Relaxed point defects in LiAl2SbTe2 (I-4m2)

Each is one defect in a periodic cell, named by the atoms that it adds and removes. Nearby atoms may have rearranged, and its site needn't be the most stable one. Unless it was free, the lattice is the bulk crystal's, which may come from another functional.

One Te vacancy (Al18Li9Sb9Te17, charge +2), relaxed in r2SCAN+rVV10:
53
Lattice="12.8937 0 0 0 12.8937 0 6.4468 6.4468 9.5397" pbc="T T T"
Li 4.231 8.542 0
Li 12.854 8.562 0.052
Te 4.386 2.101 1.611
Te 8.56 2.1 1.627
Te 4.349 6.404 1.635
Te 8.621 6.403 1.636
Te 4.348 10.708 1.628
Te 8.616 10.705 1.633
Te 12.93 10.829 1.648
Te 12.936 6.327 1.656
Al 2.213 6.469 3.169
Al 6.479 6.456 3.194
Al 10.753 6.465 3.161
Al 2.209 10.736 3.158
Al 6.475 10.735 3.193
Al 10.749 10.736 3.155
Al 6.46 15.039 3.261
Al 2.718 15.059 3.565
Al 10.215 15.054 3.576
Sb 6.455 8.599 4.742
Sb 10.774 8.607 4.712
Sb 15.048 8.609 4.721
Sb 6.452 4.326 4.775
Sb 10.754 4.376 4.805
Sb 15.048 4.375 4.807
Sb 10.745 12.837 4.793
Sb 15.038 12.844 4.788
Sb 6.45 12.87 4.779
Al 8.616 8.623 6.248
Al 4.299 8.623 6.27
Al 12.905 8.63 6.275
Al 4.328 4.334 6.37
Al 8.571 4.337 6.362
Al 4.317 12.905 6.363
Al 8.57 12.903 6.366
Al 12.888 12.962 6.359
Al 12.896 17.185 6.372
Te 12.882 6.493 7.84
Te 12.881 10.776 7.834
Te 8.625 6.524 7.85
Te 17.132 6.517 7.872
Te 8.629 10.726 7.859
Te 17.124 10.734 7.878
Te 8.551 15.075 7.886
Te 12.855 15.075 7.918
Te 17.173 15.069 7.891
Li 6.434 10.843 9.337
Li 6.435 19.182 9.321
Li 10.754 10.733 9.516
Li 14.975 10.731 9.526
Li 15.02 14.989 9.536
Li 10.742 19.246 9.501
Li 14.988 19.246 9.514

One Te vacancy (Al18Li9Sb9Te17, charge -2), loosely relaxed in r2SCAN+rVV10:
53
Lattice="12.8937 0 0 0 12.8937 0 6.4468 6.4468 9.5397" pbc="T T T"
Li 12.84 8.613 0.05
Li 12.918 0.582 0.536
Li 12.922 3.854 0.451
Te 4.47 2.123 1.641
Te 8.666 2.113 1.652
Te 4.33 6.427 1.67
Te 8.611 6.42 1.668
Te 12.884 6.359 1.676
Te 4.326 10.718 1.68
Te 8.611 10.72 1.68
Te 12.883 10.884 1.679
Al 1.858 2.102 2.544
Al 11.142 2.153 2.858
Al 6.468 6.421 3.243
Al 15.054 6.393 3.236
Al 15.046 10.785 3.241
Al 6.562 15.023 3.176
Al 10.732 6.4 3.281
Al 6.467 10.748 3.252
Al 10.738 10.802 3.288
Sb 15.021 4.127 4.581
Sb 15.032 13.037 4.617
Sb 10.71 4.193 4.723
Sb 15.036 8.589 4.749
Sb 10.717 13.013 4.735
Sb 6.473 4.268 4.788
Sb 6.456 8.585 4.804
Sb 10.718 8.601 4.797
Sb 6.473 12.903 4.803
Al 4.236 4.284 6.237
Al 12.906 4.296 6.195
Al 12.905 12.923 6.216
Al 12.89 8.604 6.316
Al 17.17 8.588 6.343
Al 4.249 12.904 6.27
Al 8.62 4.359 6.366
Al 8.588 8.613 6.418
Al 8.623 12.894 6.372
Te 12.885 6.424 7.808
Te 12.887 10.796 7.813
Te 12.891 15.068 7.822
Te 17.225 6.437 7.876
Te 17.22 10.739 7.905
Te 8.562 15.076 7.919
Te 17.165 15.055 7.853
Te 8.495 6.501 8.005
Te 8.514 10.752 7.996
Li 15.011 6.437 9.518
Li 10.764 10.677 9.538
Li 14.998 10.671 9.531
Li 10.753 15.014 9.524
Li 15.002 15.012 9.53
Li 10.753 19.337 9.537

One Te vacancy (Al18Li9Sb9Te17, charge -1, atomic moments summing to 0.4 μB), relaxed in r2SCAN+rVV10:
53
Lattice="12.8937 0 0 0 12.8937 0 6.4468 6.4468 9.5397" pbc="T T T"
Li 4.273 4.225 0.005
Li 12.874 8.608 0.044
Li 12.912 4.043 0.223
Li 12.924 0.387 0.309
Te 4.277 2.119 1.677
Te 8.656 2.117 1.67
Te 4.325 6.419 1.663
Te 8.629 6.414 1.66
Te 12.932 6.373 1.671
Te 4.322 10.724 1.667
Te 8.627 10.722 1.665
Te 12.931 10.859 1.667
Al 14.691 2.133 2.894
Al 11.069 2.141 2.98
Al 6.467 2.13 3.152
Al 6.471 6.429 3.214
Al 10.765 6.411 3.24
Al 6.469 10.744 3.219
Al 10.768 10.78 3.238
Al 15.078 6.41 3.254
Al 15.072 10.78 3.253
Sb 10.755 4.226 4.723
Sb 15.029 4.203 4.706
Sb 10.759 12.962 4.734
Sb 15.028 12.981 4.721
Sb 6.449 4.271 4.75
Sb 6.46 8.589 4.768
Sb 10.767 8.599 4.757
Sb 15.055 8.597 4.773
Sb 6.448 12.901 4.766
Al 4.283 4.297 6.297
Al 8.607 4.305 6.296
Al 12.895 4.319 6.283
Al 4.308 8.601 6.341
Al 8.614 8.604 6.326
Al 12.902 8.608 6.33
Al 4.282 12.917 6.312
Al 8.609 12.917 6.305
Al 12.895 12.904 6.296
Te 8.533 6.466 7.883
Te 12.868 6.457 7.865
Te 17.228 6.462 7.899
Te 17.217 10.746 7.914
Te 8.558 10.755 7.891
Te 12.872 10.771 7.868
Te 8.567 15.065 7.877
Te 12.871 15.066 7.866
Te 17.181 15.061 7.888
Li 10.702 6.443 9.533
Li 15.023 6.438 9.525
Li 15.012 10.671 9.537
Li 10.716 15.01 9.534
Li 15.004 15.007 9.535

One Sb vacancy (Al18Li9Sb8Te18, charge +3), relaxed in r2SCAN+rVV10:
53
Lattice="12.8937 0 0 0 12.8937 0 6.4468 6.4468 9.5397" pbc="T T T"
Li 4.275 4.276 0.007
Li 8.568 4.288 0.006
Li 12.845 4.229 0.093
Li 12.848 12.879 0.104
Te 4.319 6.488 1.648
Te 8.654 6.495 1.646
Te 4.304 10.674 1.599
Te 8.652 10.666 1.607
Te 12.921 10.696 1.645
Te 4.35 2.14 1.682
Te 8.617 2.136 1.671
Te 12.925 2.121 1.68
Te 12.926 6.432 1.657
Al 6.476 11.241 2.845
Al 6.487 5.921 2.869
Al 10.795 6.381 3.221
Al 15.053 6.381 3.215
Al 2.159 10.812 3.195
Al 10.787 10.805 3.202
Al 2.179 15.042 3.204
Al 6.482 15.033 3.238
Al 10.77 15.04 3.207
Sb 10.755 8.6 4.681
Sb 15.039 8.605 4.672
Sb 10.764 4.279 4.771
Sb 15.028 4.28 4.768
Sb 6.449 12.892 4.847
Sb 10.76 12.91 4.764
Sb 15.026 12.914 4.761
Sb 6.452 4.279 4.862
Al 8.662 4.301 6.334
Al 12.893 4.331 6.328
Al 17.126 4.303 6.323
Al 12.895 8.639 6.293
Al 8.655 12.928 6.325
Al 12.89 12.921 6.322
Al 17.127 12.937 6.314
Al 9.097 8.624 6.679
Al 16.671 8.632 6.675
Te 12.881 6.504 7.848
Te 12.87 15.075 7.85
Te 8.518 6.454 7.917
Te 17.228 6.461 7.892
Te 8.513 10.796 7.92
Te 12.876 10.771 7.863
Te 17.222 10.804 7.9
Te 8.554 15.063 7.883
Te 17.183 15.069 7.878
Li 10.737 14.992 9.427
Li 14.979 14.998 9.435
Li 10.736 6.449 9.529
Li 19.303 14.996 9.535
Li 15.014 19.323 9.527

One Sb vacancy (Al18Li9Sb8Te18, charge -3), relaxed in r2SCAN+rVV10:
53
Lattice="12.8937 0 0 0 12.8937 0 6.4468 6.4468 9.5397" pbc="T T T"
Li 8.653 8.513 0.016
Li 8.557 12.841 0
Li 4.203 8.614 0.051
Te 4.298 2.067 1.642
Te 12.914 2.136 1.638
Te 8.616 2.146 1.652
Te 4.223 6.426 1.661
Te 12.819 6.475 1.715
Te 8.735 10.694 1.67
Te 13.061 10.721 1.718
Te 8.471 6.463 1.776
Te 4.547 10.617 1.885
Al 10.763 2.183 3.215
Al 15 6.485 3.227
Al 10.855 10.715 3.226
Al 15.049 15.011 3.222
Al 10.639 6.58 3.251
Al 2.311 10.634 3.285
Al 6.453 15.031 3.257
Al 6.193 7.153 3.482
Al 6.868 9.941 3.566
Sb 6.386 4.479 4.633
Sb 6.538 12.705 4.638
Sb 15.024 4.284 4.767
Sb 10.705 4.358 4.753
Sb 10.778 12.924 4.767
Sb 15.104 12.856 4.779
Sb 15.221 8.535 4.898
Sb 10.557 8.68 4.893
Al 5.004 8.338 6.038
Al 7.802 9.015 5.966
Al 8.483 4.462 6.247
Al 12.859 4.302 6.313
Al 12.882 8.602 6.278
Al 4.436 12.791 6.278
Al 12.931 12.909 6.32
Al 8.57 13.003 6.308
Al 4.336 17.148 6.304
Te 8.465 6.697 7.648
Te 17.215 10.623 7.75
Te 17.221 14.969 7.818
Te 8.569 15.211 7.815
Te 12.811 6.446 7.891
Te 17.169 6.371 7.867
Te 12.893 10.765 7.885
Te 8.547 10.881 7.863
Te 12.879 15.06 7.898
Li 10.694 10.706 9.533
Li 15.115 10.809 9.533
Li 19.259 10.8 9.516
Li 19.333 15.036 9.537
Li 6.461 19.249 9.482
Li 10.585 19.184 9.536

One Sb vacancy (Al18Li9Sb8Te18, charge +1), relaxed in r2SCAN+rVV10:
53
Lattice="12.8937 0 0 0 12.8937 0 6.4468 6.4468 9.5397" pbc="T T T"
Li 4.271 8.561 0.001
Li 8.56 8.565 0.014
Li 8.607 12.83 0.012
Te 4.31 2.148 1.631
Te 8.657 2.137 1.624
Te 12.923 2.129 1.643
Te 12.927 6.42 1.647
Te 12.903 10.726 1.646
Te 4.358 10.669 1.744
Te 4.379 6.487 1.771
Te 8.597 6.473 1.767
Te 8.564 10.664 1.774
Al 6.481 2.156 3.128
Al 10.803 6.443 3.24
Al 15.047 6.435 3.228
Al 10.778 10.745 3.233
Al 15.035 10.766 3.207
Al 2.163 15.045 3.2
Al 10.785 15.041 3.207
Al 6.494 6.497 3.329
Al 6.453 10.619 3.374
Sb 15.036 8.609 4.74
Sb 6.463 4.285 4.799
Sb 10.767 4.289 4.77
Sb 15.035 4.291 4.767
Sb 10.749 8.598 4.779
Sb 6.451 12.906 4.762
Sb 10.757 12.905 4.766
Sb 15.032 12.912 4.761
Al 8.439 8.603 6.143
Al 4.377 8.643 6.189
Al 4.285 4.302 6.308
Al 8.623 4.291 6.328
Al 12.898 4.308 6.336
Al 8.6 12.928 6.305
Al 12.892 12.931 6.326
Al 4.291 12.952 6.294
Al 12.899 8.629 6.405
Te 8.52 6.51 7.783
Te 17.234 6.529 7.758
Te 8.513 10.711 7.755
Te 17.221 10.745 7.762
Te 12.892 6.456 7.901
Te 12.879 10.805 7.909
Te 8.577 15.054 7.892
Te 12.877 15.067 7.89
Te 17.167 15.075 7.888
Li 19.31 10.709 9.518
Li 10.677 10.754 9.518
Li 15.065 10.764 9.532
Li 19.309 15.011 9.538
Li 10.715 19.313 9.535
Li 19.308 19.309 9.529

One Sb vacancy (Al18Li9Sb8Te18, charge -1), loosely relaxed in r2SCAN+rVV10:
53
Lattice="12.8937 0 0 0 12.8937 0 6.4468 6.4468 9.5397" pbc="T T T"
Li 4.242 4.263 0.001
Li 12.868 4.385 0.109
Li 12.851 12.741 0.082
Te 4.332 6.467 1.644
Te 8.681 6.452 1.589
Te 8.65 10.664 1.636
Te 4.32 2.114 1.668
Te 8.63 2.109 1.664
Te 12.93 2.119 1.656
Te 4.332 10.639 1.665
Te 12.946 6.521 1.788
Te 12.933 10.643 1.788
Al 6.532 7.091 3.097
Al 6.515 9.996 3.145
Al 6.472 15.023 3.23
Al 10.776 15.047 3.22
Al 15.065 15.048 3.232
Al 2.244 6.533 3.282
Al 10.729 6.536 3.262
Al 2.228 10.689 3.281
Al 10.725 10.675 3.274
Sb 6.47 4.57 4.601
Sb 6.463 12.59 4.608
Sb 10.745 4.325 4.756
Sb 15.069 4.325 4.769
Sb 10.745 12.89 4.765
Sb 15.071 12.894 4.779
Sb 10.438 8.608 4.921
Sb 15.313 8.62 4.933
Al 12.898 4.319 6.306
Al 4.385 4.389 6.254
Al 8.538 4.372 6.251
Al 12.868 8.622 6.3
Al 4.39 12.874 6.269
Al 8.53 12.87 6.255
Al 12.898 12.922 6.312
Al 4.927 8.674 6.436
Al 7.83 8.658 6.378
Te 8.496 15.076 7.744
Te 17.273 15.089 7.745
Te 8.487 6.48 7.862
Te 12.853 6.472 7.865
Te 17.209 6.475 7.894
Te 8.515 10.791 7.887
Te 12.852 10.778 7.87
Te 17.197 10.827 7.945
Te 12.868 15.074 7.878
Li 15.136 15.012 9.42
Li 14.992 10.696 9.535
Li 10.594 14.998 9.451
Li 19.316 15.013 9.537
Li 10.694 19.298 9.534
Li 15.003 19.29 9.531

One Sb vacancy (Al18Li9Sb8Te18, charge -2, atomic moments summing to 0.4 μB), relaxed in r2SCAN+rVV10:
53
Lattice="12.8937 0 0 0 12.8937 0 6.4468 6.4468 9.5397" pbc="T T T"
Li 4.196 8.606 0.003
Li 8.515 12.795 0.031
Li 12.861 4.375 0.053
Te 4.302 2.065 1.646
Te 12.922 2.135 1.65
Te 4.292 6.414 1.616
Te 8.651 6.421 1.605
Te 8.613 2.1 1.666
Te 12.926 6.509 1.742
Te 8.674 10.64 1.713
Te 13.038 10.706 1.742
Te 4.522 10.587 1.87
Al 10.725 6.563 3.24
Al 6.474 6.99 3.164
Al 10.823 10.696 3.242
Al 6.449 15.005 3.25
Al 15.058 15.027 3.228
Al 10.768 15.058 3.217
Al 2.212 6.506 3.253
Al 2.299 10.666 3.296
Al 6.758 9.826 3.498
Sb 6.428 4.51 4.605
Sb 6.501 12.658 4.648
Sb 10.732 4.348 4.738
Sb 15.05 4.307 4.768
Sb 10.764 12.909 4.766
Sb 15.095 12.88 4.793
Sb 10.507 8.647 4.882
Sb 15.254 8.577 4.927
Al 7.669 8.904 6.029
Al 8.518 4.447 6.235
Al 12.876 4.311 6.308
Al 4.358 4.36 6.28
Al 12.854 8.598 6.282
Al 4.417 12.874 6.291
Al 12.913 12.915 6.316
Al 8.55 12.972 6.29
Al 4.841 8.623 6.369
Te 8.438 6.67 7.659
Te 8.49 10.821 7.814
Te 17.258 15.074 7.792
Te 8.559 15.187 7.79
Te 17.161 6.441 7.916
Te 12.808 6.452 7.887
Te 12.845 10.761 7.867
Te 17.167 10.801 7.928
Te 12.881 15.068 7.886
Li 10.644 10.664 9.499
Li 14.992 10.693 9.536
Li 6.451 15.044 9.537
Li 15.123 15.007 9.478
Li 6.459 19.238 9.53
Li 10.596 19.194 9.536

One Sb vacancy (Al18Li9Sb8Te18, charge -4, atomic moments summing to 0.4 μB), relaxed in r2SCAN+rVV10:
53
Lattice="12.8937 0 0 0 12.8937 0 6.4468 6.4468 9.5397" pbc="T T T"
Li 4.225 4.327 0.001
Li 8.638 8.549 0.054
Li 4.201 8.588 0.071
Te 4.314 2.115 1.646
Te 12.916 2.129 1.64
Te 8.619 2.146 1.651
Te 12.866 6.443 1.702
Te 4.31 6.45 1.728
Te 8.623 10.712 1.726
Te 12.966 10.718 1.703
Te 8.518 6.468 1.778
Te 4.437 10.677 1.805
Al 15.048 6.511 3.22
Al 10.682 6.555 3.239
Al 2.243 10.654 3.238
Al 10.771 10.689 3.223
Al 15.059 15.033 3.22
Al 10.762 15.06 3.218
Al 6.461 15.042 3.283
Al 6.326 7.211 3.648
Al 6.655 9.96 3.67
Sb 6.494 12.719 4.642
Sb 6.426 4.466 4.656
Sb 10.72 4.336 4.764
Sb 15.048 4.305 4.767
Sb 10.755 12.9 4.767
Sb 15.083 12.869 4.765
Sb 10.571 8.642 4.888
Sb 15.21 8.577 4.876
Al 5.064 8.475 5.88
Al 7.811 8.802 5.861
Al 4.36 4.304 6.312
Al 12.882 4.312 6.315
Al 8.504 4.391 6.293
Al 12.893 8.609 6.25
Al 4.407 12.832 6.292
Al 8.543 12.919 6.308
Al 12.916 12.91 6.314
Te 8.526 6.584 7.728
Te 17.196 6.459 7.802
Te 17.215 10.669 7.753
Te 8.565 10.77 7.803
Te 17.189 15.015 7.829
Te 8.568 15.113 7.831
Te 12.859 6.461 7.887
Te 12.892 10.768 7.881
Te 12.874 15.064 7.895
Li 15.118 10.818 9.535
Li 19.295 10.784 9.477
Li 19.314 15.018 9.537
Li 6.437 19.244 9.463
Li 10.612 19.209 9.537
Li 15.073 19.267 9.529

One Li vacancy (Al18Li8Sb9Te18, charge -1), relaxed in r2SCAN+rVV10:
53
Lattice="12.8937 0 0 0 12.8937 0 6.4468 6.4468 9.5397" pbc="T T T"
Li 12.856 4.202 0.032
Li 12.858 8.627 0.043
Te 12.927 1.989 1.598
Te 12.915 6.417 1.648
Te 12.929 10.837 1.625
Te 4.322 2.122 1.666
Te 8.633 2.121 1.661
Te 4.32 6.425 1.663
Te 8.62 6.425 1.664
Te 4.321 10.732 1.666
Te 8.635 10.731 1.663
Al 10.822 2.15 3.182
Al 6.466 6.45 3.226
Al 10.772 6.446 3.221
Al 15.051 6.445 3.216
Al 6.475 10.748 3.209
Al 10.818 10.741 3.193
Al 15.023 10.741 3.196
Al 15.016 15.042 3.184
Al 6.475 15.053 3.213
Sb 6.453 4.303 4.776
Sb 10.742 4.296 4.768
Sb 15.046 4.296 4.763
Sb 6.453 8.608 4.769
Sb 10.743 8.6 4.771
Sb 15.046 8.599 4.766
Sb 6.459 12.903 4.766
Sb 10.751 12.899 4.758
Sb 15.055 12.899 4.761
Al 12.892 4.325 6.314
Al 4.294 4.369 6.34
Al 4.296 8.573 6.335
Al 8.595 8.568 6.349
Al 12.893 8.606 6.317
Al 4.302 12.92 6.32
Al 8.606 12.92 6.323
Al 12.898 12.913 6.307
Al 8.597 4.373 6.353
Te 8.437 6.478 7.935
Te 12.866 6.469 7.884
Te 17.283 6.479 7.906
Te 8.566 10.768 7.869
Te 12.871 10.769 7.871
Te 17.175 10.767 7.864
Te 8.565 15.078 7.874
Te 12.872 15.067 7.871
Te 17.177 15.079 7.867
Li 15.071 6.418 9.494
Li 10.704 10.706 9.537
Li 15.018 10.708 9.535
Li 10.705 15.019 9.539
Li 15.019 15.018 9.536
Li 10.65 19.313 9.503

One Al vacancy (Al17Li9Sb9Te18, charge -3), loosely relaxed in r2SCAN+rVV10:
53
Lattice="12.8937 0 0 0 12.8937 0 6.4468 6.4468 9.5397" pbc="T T T"
Li 12.877 8.617 0.004
Li 12.862 12.871 0.032
Te 4.327 6.415 1.617
Te 8.635 6.41 1.628
Te 4.283 2.112 1.692
Te 8.628 2.102 1.68
Te 12.918 2.14 1.697
Te 12.921 6.441 1.653
Te 4.284 10.715 1.678
Te 8.629 10.704 1.666
Te 12.918 10.746 1.709
Al 6.469 6.444 3.173
Al 2.191 6.466 3.218
Al 10.757 6.464 3.227
Al 6.453 10.765 3.18
Al 6.453 15.015 3.196
Al 10.741 10.886 3.296
Al 15.064 10.907 3.33
Al 10.751 14.924 3.293
Al 15.054 14.909 3.327
Sb 6.449 4.301 4.747
Sb 10.78 4.295 4.744
Sb 15.016 4.302 4.747
Sb 6.451 8.596 4.741
Sb 10.786 8.631 4.757
Sb 15.013 8.625 4.761
Sb 6.433 12.891 4.774
Sb 11.006 12.911 4.95
Sb 14.722 12.915 5.014
Al 8.693 12.914 6.205
Al 17.067 12.909 6.218
Al 4.269 4.305 6.293
Al 8.625 4.309 6.289
Al 4.274 8.618 6.293
Al 8.624 8.622 6.286
Al 12.897 8.675 6.426
Al 12.895 17.162 6.402
Te 8.578 10.773 7.838
Te 17.202 10.766 7.848
Te 8.573 15.066 7.843
Te 12.895 15.065 7.813
Te 8.569 6.471 7.853
Te 12.866 6.465 7.86
Te 17.173 6.466 7.859
Te 12.901 10.752 7.87
Te 17.196 15.065 7.851
Li 10.793 10.642 9.463
Li 14.973 10.638 9.482
Li 19.331 10.7 9.533
Li 14.949 15.036 9.464
Li 10.806 15.055 9.452
Li 10.736 19.299 9.538
Li 14.98 19.287 9.533

One Al vacancy (Al17Li9Sb9Te18, charge -2, atomic moments summing to 0.5 μB), loosely relaxed in r2SCAN+rVV10:
53
Lattice="12.8937 0 0 0 12.8937 0 6.4468 6.4468 9.5397" pbc="T T T"
Li 4.29 12.847 0.014
Li 8.564 12.844 0.022
Li 12.855 12.876 0.015
Te 4.333 6.413 1.604
Te 8.605 6.413 1.605
Te 12.917 6.441 1.633
Te 4.326 2.094 1.716
Te 8.656 2.096 1.726
Te 12.94 2.154 1.662
Te 4.331 10.719 1.696
Te 8.656 10.722 1.719
Te 12.938 10.733 1.668
Al 6.462 6.441 3.176
Al 2.192 6.462 3.187
Al 10.745 6.468 3.177
Al 6.476 10.769 3.232
Al 6.478 15.016 3.243
Al 10.82 10.797 3.285
Al 15.073 10.85 3.289
Al 10.827 15.025 3.28
Al 15.063 14.957 3.292
Sb 15.024 4.32 4.738
Sb 15.018 8.601 4.749
Sb 6.452 4.307 4.766
Sb 10.775 4.347 4.756
Sb 6.45 8.588 4.757
Sb 10.782 8.586 4.768
Sb 6.443 12.897 4.834
Sb 10.977 12.918 4.894
Sb 14.724 12.906 4.916
Al 4.266 4.32 6.294
Al 8.62 4.328 6.303
Al 4.269 8.612 6.292
Al 8.616 8.614 6.298
Al 8.699 12.917 6.329
Al 17.03 12.913 6.275
Al 12.902 8.629 6.409
Al 12.903 17.19 6.382
Te 12.849 14.996 7.667
Te 12.839 10.781 7.761
Te 8.58 6.478 7.874
Te 12.887 6.454 7.896
Te 17.168 6.472 7.863
Te 8.587 10.752 7.882
Te 17.136 10.758 7.859
Te 8.591 15.093 7.885
Te 17.127 15.078 7.863
Li 10.821 10.617 9.497
Li 14.899 10.637 9.482
Li 19.295 10.721 9.516
Li 19.293 15.043 9.522
Li 10.86 15.064 9.467
Li 14.859 15.059 9.466

One interstitial Te atom (Al18Li9Sb9Te19, charge -2), loosely relaxed in r2SCAN+rVV10:
55
Lattice="12.8937 0 0 0 12.8937 0 6.4468 6.4468 9.5397" pbc="T T T"
Li 0.066 0.012 0
Li 0.053 4.312 0.019
Li 4.293 4.34 0.033
Li 4.279 12.868 0.056
Li 12.506 8.559 0.241
Te 8.226 11.131 1.262
Te 8.179 5.704 1.472
Te 8.675 2.029 1.732
Te 4.328 2.17 1.681
Te 12.928 2.163 1.685
Te 4.237 6.486 1.707
Te 4.199 10.724 1.688
Te 12.974 10.806 1.664
Te 13.062 6.395 1.756
Te 9.673 8.424 2.14
Al 6.429 6.371 3.134
Al 10.713 10.587 3.102
Al 6.454 10.828 3.055
Al 6.489 15.071 3.231
Al 15.066 15.071 3.246
Al 15.102 6.485 3.326
Al 15.018 10.741 3.271
Al 10.784 15.073 3.265
Al 11.029 6.683 3.431
Sb 6.743 8.623 4.566
Sb 10.668 12.818 4.664
Sb 6.399 12.898 4.743
Sb 6.398 4.31 4.808
Sb 15.023 4.313 4.833
Sb 10.712 4.391 4.768
Sb 15.005 12.913 4.787
Sb 15.188 8.635 4.88
Sb 11.196 8.759 5.096
Al 4.609 8.639 6.164
Al 8.56 4.334 6.341
Al 12.838 4.352 6.346
Al 8.838 8.652 6.254
Al 4.273 12.945 6.32
Al 8.559 12.943 6.292
Al 12.79 12.875 6.251
Al 17.168 17.155 6.359
Al 13.17 8.669 6.634
Te 17.35 6.516 7.776
Te 17.317 10.746 7.804
Te 12.648 15.036 7.793
Te 8.644 6.52 7.852
Te 8.626 10.797 7.85
Te 16.952 15.047 7.907
Te 8.357 15.075 7.887
Te 12.922 6.437 7.992
Te 12.949 10.911 7.985
Li 15.19 6.698 9.301
Li 15.147 10.298 9.293
Li 14.658 14.666 9.536
Li 10.535 15.032 9.531

One interstitial Te atom (Al18Li9Sb9Te19, charge -1, atomic moments summing to 0.5 μB), relaxed in r2SCAN+rVV10:
55
Lattice="12.8937 0 0 0 12.8937 0 6.4468 6.4468 9.5397" pbc="T T T"
Li 0.041 4.231 0.016
Li 4.234 4.273 0.04
Li 4.162 8.538 0.002
Li 12.906 12.83 0.028
Li 12.768 8.496 0.076
Li 4.25 12.845 0.054
Te 7.705 6.259 0.927
Te 8.462 11.167 1.465
Te 4.328 2.128 1.696
Te 12.943 2.103 1.693
Te 13.049 6.346 1.71
Te 4.1 6.424 1.699
Te 4.239 10.691 1.683
Te 12.914 10.686 1.663
Te 8.681 2.358 1.77
Te 9.563 8.037 2.261
Al 6.314 6.462 3.08
Al 10.64 10.493 3.085
Al 6.461 10.84 3.106
Al 6.478 2.208 3.24
Al 15.036 6.434 3.346
Al 15.004 10.712 3.257
Al 10.816 14.99 3.284
Al 15.069 15.042 3.265
Al 11.174 6.519 3.503
Sb 6.657 8.635 4.61
Sb 6.448 4.385 4.746
Sb 10.723 12.736 4.68
Sb 10.748 4.284 4.803
Sb 6.435 12.936 4.75
Sb 15.019 12.879 4.799
Sb 15.039 4.283 4.853
Sb 15.15 8.604 4.861
Sb 11.124 8.666 5.069
Al 4.53 8.672 6.206
Al 8.577 4.33 6.328
Al 4.327 4.37 6.339
Al 8.769 8.588 6.271
Al 12.83 12.824 6.303
Al 8.607 12.897 6.281
Al 4.297 12.998 6.314
Al 12.863 4.302 6.364
Al 13.149 8.542 6.602
Te 17.278 6.575 7.83
Te 8.604 10.747 7.838
Te 17.324 10.813 7.796
Te 8.477 15.049 7.847
Te 12.718 15.027 7.8
Te 8.602 6.475 7.876
Te 17.108 15.135 7.894
Te 12.932 6.363 8.041
Te 12.894 10.753 7.97
Li 15.205 10.584 9.354
Li 14.83 15.297 9.431
Li 15.14 6.837 9.465

One interstitial Sb atom (Al18Li9Sb10Te18, charge +1), loosely relaxed in r2SCAN+rVV10:
55
Lattice="12.8937 0 0 0 12.8937 0 6.4468 6.4468 9.5397" pbc="T T T"
Li 4.24 4.237 0.037
Li 12.885 4.24 0.012
Li 4.17 8.433 0.003
Li 12.845 12.837 0.027
Li 4.112 12.824 0.069
Te 7.802 11.053 0.714
Te 13.158 10.592 1.505
Te 4.153 10.613 1.612
Te 4.309 2.096 1.678
Te 12.949 2.089 1.656
Te 8.632 2.533 1.732
Te 4.318 6.368 1.739
Te 12.957 6.355 1.743
Te 8.706 6.828 1.998
Sb 9.028 9.652 2.747
Al 6.343 10.711 3.009
Al 6.445 2.185 3.223
Al 10.804 14.969 3.187
Al 15.064 15.007 3.246
Al 15.079 6.398 3.316
Al 11.409 10.435 3.342
Al 15.087 10.674 3.264
Al 6.339 6.498 3.411
Al 10.971 6.36 3.452
Sb 10.724 12.701 4.591
Sb 6.467 12.832 4.625
Sb 10.762 4.147 4.849
Sb 15.031 4.244 4.847
Sb 6.426 4.291 4.835
Sb 6.313 8.693 4.84
Sb 15.031 12.843 4.767
Sb 15.037 8.561 4.856
Sb 10.911 8.447 5.082
Al 8.591 12.772 6.204
Al 12.828 12.803 6.236
Al 4.335 12.869 6.245
Al 8.535 8.597 6.319
Al 17.142 8.591 6.439
Al 8.58 17.138 6.357
Al 12.887 17.104 6.406
Al 17.172 17.195 6.389
Al 13.035 8.578 6.565
Te 8.569 14.907 7.776
Te 12.741 14.877 7.828
Te 17.214 14.995 7.848
Te 8.509 6.427 7.853
Te 8.585 10.738 7.868
Te 17.198 10.81 7.901
Te 12.751 6.389 7.972
Te 17.139 6.448 7.955
Te 12.88 10.8 7.97
Li 14.965 15.004 9.264
Li 15.016 7.009 9.463
Li 15.069 11.109 9.513
Li 6.455 14.814 9.488

One interstitial Sb atom (Al18Li9Sb10Te18, charge +3), relaxed in r2SCAN+rVV10:
55
Lattice="12.8937 0 0 0 12.8937 0 6.4468 6.4468 9.5397" pbc="T T T"
Li 4.266 8.553 0.035
Te 4.336 2.116 1.647
Te 4.33 6.387 1.609
Sb 10.74 8.569 1.555
Te 4.333 10.733 1.619
Te 8.611 2.121 1.666
Te 12.95 2.121 1.666
Te 8.646 6.273 1.722
Te 12.896 6.299 1.702
Te 8.644 10.847 1.707
Te 12.901 10.823 1.695
Al 10.778 2.165 3.16
Al 2.253 6.436 3.235
Al 2.252 10.756 3.239
Al 2.21 15.041 3.201
Al 6.449 15.048 3.203
Al 6.379 6.44 3.251
Al 6.389 10.764 3.254
Al 10.782 6.239 3.389
Al 10.779 10.985 3.369
Sb 6.418 8.604 4.742
Sb 10.744 8.62 4.733
Sb 15.069 8.6 4.731
Sb 6.448 4.285 4.778
Sb 15.055 4.283 4.764
Sb 6.454 12.931 4.785
Sb 15.054 12.917 4.773
Sb 10.759 4.17 4.895
Sb 10.765 13.058 4.885
Al 8.561 4.348 6.348
Al 4.294 4.403 6.317
Al 4.29 8.616 6.316
Al 8.53 8.634 6.294
Al 12.955 8.632 6.293
Al 4.299 12.847 6.327
Al 8.57 12.938 6.347
Al 12.947 4.34 6.36
Al 12.945 12.94 6.362
Te 8.596 6.514 7.843
Te 12.818 6.516 7.846
Te 8.602 10.773 7.833
Te 12.827 10.766 7.838
Te 17.156 6.504 7.885
Te 17.166 10.743 7.879
Te 8.647 15.096 7.87
Te 12.815 15.095 7.89
Te 17.103 15.076 7.893
Li 6.424 6.492 9.442
Li 14.974 6.498 9.429
Li 6.433 10.61 9.435
Li 14.982 10.603 9.421
Li 6.583 14.968 9.379
Li 10.702 10.662 9.521
Li 14.805 14.958 9.501
Li 10.697 19.33 9.531
